Relaxed structures: Cmc21 Zn2PN3(100) on Fm-3m CdF2(110)

3 cells of Zn2PN3(100) on 4 of CdF2(110), with [010] along [001]; the film is strained by +3.1% and −1.1% in the plane and −0.2% along its normal. The learned potential PET-MAD placed the film on the substrate, for up to three pairs of terminations. DFT then relaxed up to 6 Å on each side of the interface, with the rest of the substrate held and the rest of the film rigid, and the same atoms of each slab alone.

The interface (40 Cd, 80 F, 72 N, 24 P and 48 Zn atoms), relaxed in r2SCAN+rVV10:
264
Lattice="0 5.3784 0 -15.2126 0 0 0 0 50.4" pbc="T T F"
F -15.209 1.417 7.213
F -11.406 1.417 7.213
F -7.603 1.417 7.213
F -3.8 1.417 7.213
F -11.412 3.964 7.207
F -7.609 3.964 7.207
F -3.805 3.964 7.207
F -0.002 3.964 7.207
Cd -13.31 2.69 7.404
Cd -9.507 2.69 7.404
Cd -5.704 2.69 7.404
Cd -1.9 2.69 7.404
Cd -11.41 5.378 9.054
Cd -7.607 5.378 9.054
Cd -3.804 5.378 9.054
Cd -0.001 5.378 9.054
F -13.311 1.318 9.186
F -9.508 1.318 9.186
F -5.704 1.318 9.186
F -1.901 1.318 9.186
F -13.313 4.059 9.189
F -9.51 4.059 9.189
F -5.707 4.059 9.189
F -1.903 4.059 9.189
F -11.411 1.342 11.034
F -7.607 1.342 11.034
F -3.804 1.342 11.034
F -0.001 1.342 11.034
F -11.411 4.034 11.034
F -7.608 4.034 11.034
F -3.805 4.034 11.034
F -0.002 4.034 11.034
Cd -13.312 2.689 11.07
Cd -9.509 2.689 11.07
Cd -5.706 2.689 11.07
Cd -1.903 2.689 11.07
Cd -11.409 0 12.935
Cd -7.606 0 12.935
Cd -3.803 0 12.935
Cd 0 0 12.935
F -13.311 1.345 12.935
F -9.508 1.345 12.935
F -5.705 1.345 12.935
F -1.902 1.345 12.935
F -13.311 4.034 12.935
F -9.508 4.034 12.935
F -5.705 4.034 12.935
F -1.902 4.034 12.935
F -11.409 1.345 14.837
F -7.606 1.345 14.837
F -3.803 1.345 14.837
F 0 1.345 14.837
Cd -13.311 2.689 14.837
Cd -9.508 2.689 14.837
Cd -5.705 2.689 14.837
Cd -1.902 2.689 14.837
F -11.409 4.034 14.837
F -7.606 4.034 14.837
F -3.803 4.034 14.837
F 0 4.034 14.837
Cd -11.409 0 16.738
Cd -7.606 0 16.738
Cd -3.803 0 16.738
Cd 0 0 16.738
F -13.311 1.345 16.738
F -9.508 1.345 16.738
F -5.705 1.345 16.738
F -1.902 1.345 16.738
F -13.311 4.034 16.738
F -9.508 4.034 16.738
F -5.705 4.034 16.738
F -1.902 4.034 16.738
F -11.409 1.345 18.64
F -7.606 1.345 18.64
F -3.803 1.345 18.64
F 0 1.345 18.64
Cd -13.311 2.689 18.64
Cd -9.508 2.689 18.64
Cd -5.705 2.689 18.64
Cd -1.902 2.689 18.64
F -11.409 4.034 18.64
F -7.606 4.034 18.64
F -3.803 4.034 18.64
F 0 4.034 18.64
F -1.814 1.218 20.436
Cd -11.37 0.054 20.529
F -5.874 1.346 20.518
F -13.259 1.358 20.536
F -2.006 3.937 20.529
F -9.433 4.008 20.515
Cd -15.178 5.336 20.517
Cd -3.808 5.359 20.515
Cd -7.661 0.02 20.574
F -13.264 4.04 20.561
F -5.753 4.063 20.59
F -9.488 1.382 20.697
F -3.843 1.638 21.939
F -0.158 3.955 22.309
F -15.135 1.294 22.391
Cd -1.885 2.511 22.354
Cd -13.367 2.727 22.448
Cd -5.651 2.76 22.414
F -11.146 4.357 22.401
F -11.45 1.596 22.586
Cd -9.541 2.827 22.631
F -3.863 4.135 22.554
F -7.508 1.662 22.684
F -7.768 4.348 22.692
F -2.136 0.708 23.762
F -13.361 4.389 23.839
F -4.838 1.158 24.292
Cd -0.126 5.287 24.256
Cd -11.568 0.22 24.387
F -9.29 1.018 24.447
Cd -7.146 0.313 24.46
F -13.649 1.458 24.545
F -1.549 3.507 24.491
F -5.98 3.742 24.581
Cd -3.615 4.688 24.626
F -10.9 3.447 24.688
Zn -4.455 1.62 26.284
Zn -11.976 3.127 26.286
N -11.384 1.22 26.427
N -6.395 1.248 26.398
N -1.089 1.158 26.385
Zn -14.359 1.595 26.443
Zn -9.464 1.648 26.367
Zn -1.696 3.009 26.422
Zn -6.851 3.168 26.376
N -3.69 3.41 26.427
N -8.753 3.441 26.45
N -13.9 3.471 26.451
N -3.384 0.342 27.702
P -1.591 0.468 27.744
N -13.513 0.312 27.848
N -8.466 0.32 27.816
P -11.772 0.468 27.799
P -6.753 0.499 27.79
P -14.295 4.173 27.813
P -9.231 4.174 27.781
P -4.162 4.21 27.772
N -10.981 4.342 27.801
N -0.849 4.326 27.821
N -5.904 4.382 27.768
N -11.343 1.278 29.134
N -6.269 1.297 29.11
N -1.23 1.27 29.111
N -3.746 3.424 29.119
N -13.892 3.396 29.178
N -8.824 3.409 29.162
Zn -14.425 1.486 29.345
Zn -9.352 1.494 29.335
Zn -4.26 1.493 29.304
Zn -11.88 3.192 29.323
Zn -6.832 3.203 29.337
Zn -1.736 3.191 29.338
Zn -11.883 0.519 30.901
Zn -6.807 0.525 30.898
Zn -1.74 0.519 30.896
Zn -14.416 4.174 30.922
Zn -9.356 4.181 30.909
Zn -4.273 4.176 30.903
N -13.893 0.706 31.091
N -8.811 0.711 31.088
N -3.752 0.717 31.075
N -11.36 3.984 31.085
N -6.279 3.986 31.082
N -1.22 3.985 31.084
P -14.307 1.493 32.432
P -9.236 1.493 32.432
P -4.165 1.493 32.432
N -10.991 1.693 32.432
N -5.92 1.693 32.432
N -0.849 1.693 32.432
N -13.528 3.003 32.431
N -8.457 3.003 32.431
N -3.386 3.003 32.431
P -11.771 3.203 32.431
P -6.7 3.203 32.431
P -1.63 3.203 32.431
N -13.88 0.716 33.776
N -8.809 0.716 33.776
N -3.738 0.716 33.776
N -11.343 3.981 33.775
N -6.273 3.981 33.775
N -1.202 3.981 33.775
Zn -11.864 0.518 33.961
Zn -6.793 0.518 33.961
Zn -1.723 0.518 33.961
Zn -14.397 4.178 33.961
Zn -9.326 4.178 33.961
Zn -4.255 4.178 33.961
Zn -14.399 1.488 35.546
Zn -9.329 1.488 35.546
Zn -4.258 1.488 35.546
Zn -11.865 3.208 35.545
Zn -6.794 3.208 35.545
Zn -1.723 3.208 35.545
N -11.345 1.292 35.73
N -6.274 1.292 35.73
N -1.204 1.292 35.73
N -13.88 3.405 35.732
N -8.809 3.405 35.732
N -3.738 3.405 35.732
N -13.528 0.314 37.075
N -8.457 0.314 37.075
N -3.386 0.314 37.075
P -11.771 0.514 37.075
P -6.7 0.514 37.075
P -1.63 0.514 37.075
P -14.307 4.182 37.076
P -9.236 4.182 37.076
P -4.165 4.182 37.076
N -10.991 4.382 37.075
N -5.92 4.382 37.075
N -0.849 4.382 37.075
N -11.343 1.291 38.418
N -6.273 1.291 38.418
N -1.202 1.291 38.418
N -13.88 3.405 38.42
N -8.809 3.405 38.42
N -3.738 3.405 38.42
Zn -14.405 1.489 38.615
Zn -9.334 1.489 38.615
Zn -4.263 1.489 38.615
Zn -11.871 3.207 38.615
Zn -6.801 3.207 38.615
Zn -1.73 3.207 38.615
Zn -11.881 0.516 40.162
Zn -6.81 0.516 40.162
Zn -1.739 0.516 40.162
Zn -14.415 4.18 40.163
Zn -9.345 4.18 40.163
Zn -4.274 4.18 40.163
N -13.89 0.722 40.377
N -8.819 0.722 40.377
N -3.748 0.722 40.377
N -11.355 3.975 40.377
N -6.284 3.975 40.377
N -1.213 3.975 40.377
N -10.98 1.691 41.745
N -5.909 1.691 41.745
N -0.838 1.691 41.745
N -13.516 3.006 41.745
N -8.445 3.006 41.745
N -3.374 3.006 41.745
P -14.295 1.482 41.759
P -9.225 1.482 41.759
P -4.154 1.482 41.759
P -11.759 3.215 41.759
P -6.689 3.215 41.759
P -1.618 3.215 41.759
Zn -11.976 0.415 43.007
Zn -6.905 0.415 43.007
Zn -1.835 0.415 43.007
Zn -14.509 4.28 43.01
Zn -9.438 4.28 43.01
Zn -4.367 4.28 43.01
N -13.873 0.714 43.101
N -8.802 0.714 43.101
N -3.731 0.714 43.101
N -11.336 3.982 43.102
N -6.265 3.982 43.102
N -1.194 3.982 43.102

The strained slab of Cmc21 Zn2PN3(100) alone (72 N, 24 P and 48 Zn atoms), relaxed in r2SCAN+rVV10:
144
Lattice="0 5.3784 0 -15.2126 0 0 0 0 30.24" pbc="T T F"
N -11.367 1.279 6.774
N -6.296 1.279 6.773
N -1.225 1.279 6.773
N -13.902 3.387 6.774
N -8.832 3.387 6.774
N -3.761 3.387 6.773
Zn -14.532 1.565 6.856
Zn -9.461 1.565 6.856
Zn -4.39 1.565 6.856
Zn -11.996 3.101 6.856
Zn -6.925 3.101 6.856
Zn -1.854 3.101 6.856
N -13.539 0.299 8.134
N -8.467 0.299 8.134
N -3.397 0.298 8.134
P -11.788 0.508 8.113
P -6.717 0.508 8.113
P -1.646 0.508 8.113
P -14.323 4.159 8.113
P -9.252 4.159 8.113
P -4.181 4.158 8.113
N -11.003 4.368 8.134
N -5.932 4.368 8.134
N -0.861 4.368 8.133
N -11.387 1.269 9.499
N -6.316 1.269 9.499
N -1.245 1.269 9.499
N -13.922 3.397 9.499
N -8.851 3.397 9.499
N -3.78 3.397 9.499
Zn -14.448 1.475 9.705
Zn -9.377 1.476 9.705
Zn -4.306 1.475 9.705
Zn -11.912 3.191 9.704
Zn -6.842 3.191 9.704
Zn -1.771 3.191 9.704
Zn -11.909 0.506 11.263
Zn -6.838 0.506 11.262
Zn -1.767 0.506 11.263
Zn -14.444 4.161 11.262
Zn -9.373 4.161 11.262
Zn -4.303 4.161 11.262
N -13.917 0.694 11.452
N -8.846 0.694 11.452
N -3.776 0.694 11.452
N -11.382 3.972 11.451
N -6.311 3.972 11.451
N -1.24 3.972 11.45
P -14.333 1.478 12.798
P -9.262 1.478 12.798
P -4.191 1.478 12.798
N -11.017 1.678 12.798
N -5.946 1.678 12.798
N -0.875 1.678 12.798
N -13.554 2.989 12.797
N -8.483 2.989 12.797
N -3.412 2.989 12.797
P -11.797 3.189 12.797
P -6.726 3.189 12.797
P -1.656 3.189 12.797
N -13.906 0.701 14.142
N -8.835 0.701 14.142
N -3.764 0.701 14.142
N -11.37 3.966 14.141
N -6.299 3.966 14.141
N -1.228 3.966 14.141
Zn -11.89 0.503 14.326
Zn -6.82 0.503 14.326
Zn -1.749 0.503 14.326
Zn -14.423 4.163 14.327
Zn -9.352 4.163 14.327
Zn -4.281 4.163 14.327
Zn -14.425 1.474 15.912
Zn -9.355 1.474 15.912
Zn -4.284 1.474 15.912
Zn -11.891 3.193 15.91
Zn -6.82 3.193 15.91
Zn -1.749 3.193 15.91
N -11.371 1.277 16.096
N -6.301 1.277 16.096
N -1.23 1.277 16.096
N -13.906 3.39 16.097
N -8.835 3.39 16.097
N -3.764 3.39 16.097
N -13.554 0.299 17.44
N -8.483 0.299 17.44
N -3.412 0.299 17.44
P -11.797 0.499 17.44
P -6.726 0.499 17.44
P -1.656 0.499 17.44
P -14.333 4.168 17.441
P -9.262 4.168 17.441
P -4.191 4.168 17.441
N -11.017 4.367 17.441
N -5.946 4.367 17.441
N -0.875 4.367 17.441
N -11.37 1.277 18.784
N -6.299 1.277 18.784
N -1.228 1.277 18.784
N -13.906 3.39 18.785
N -8.835 3.39 18.785
N -3.764 3.39 18.785
Zn -14.431 1.474 18.981
Zn -9.361 1.474 18.981
Zn -4.29 1.474 18.981
Zn -11.898 3.192 18.981
Zn -6.827 3.192 18.981
Zn -1.756 3.192 18.981
Zn -11.907 0.502 20.528
Zn -6.836 0.502 20.528
Zn -1.765 0.502 20.528
Zn -14.441 4.165 20.529
Zn -9.371 4.165 20.529
Zn -4.3 4.165 20.529
N -13.916 0.707 20.743
N -8.845 0.707 20.743
N -3.774 0.707 20.743
N -11.381 3.96 20.743
N -6.31 3.96 20.743
N -1.239 3.96 20.743
P -14.321 1.468 22.124
P -9.251 1.468 22.124
P -4.18 1.468 22.124
N -11.006 1.676 22.111
N -5.935 1.676 22.111
N -0.864 1.676 22.111
N -13.542 2.991 22.111
N -8.471 2.991 22.111
N -3.4 2.991 22.111
P -11.786 3.2 22.125
P -6.715 3.2 22.125
P -1.644 3.2 22.125
Zn -12.002 0.4 23.372
Zn -6.931 0.4 23.372
Zn -1.861 0.4 23.372
Zn -14.535 4.265 23.376
Zn -9.464 4.265 23.376
Zn -4.394 4.265 23.376
N -13.899 0.7 23.467
N -8.828 0.7 23.467
N -3.757 0.7 23.467
N -11.362 3.967 23.467
N -6.291 3.967 23.467
N -1.22 3.967 23.467
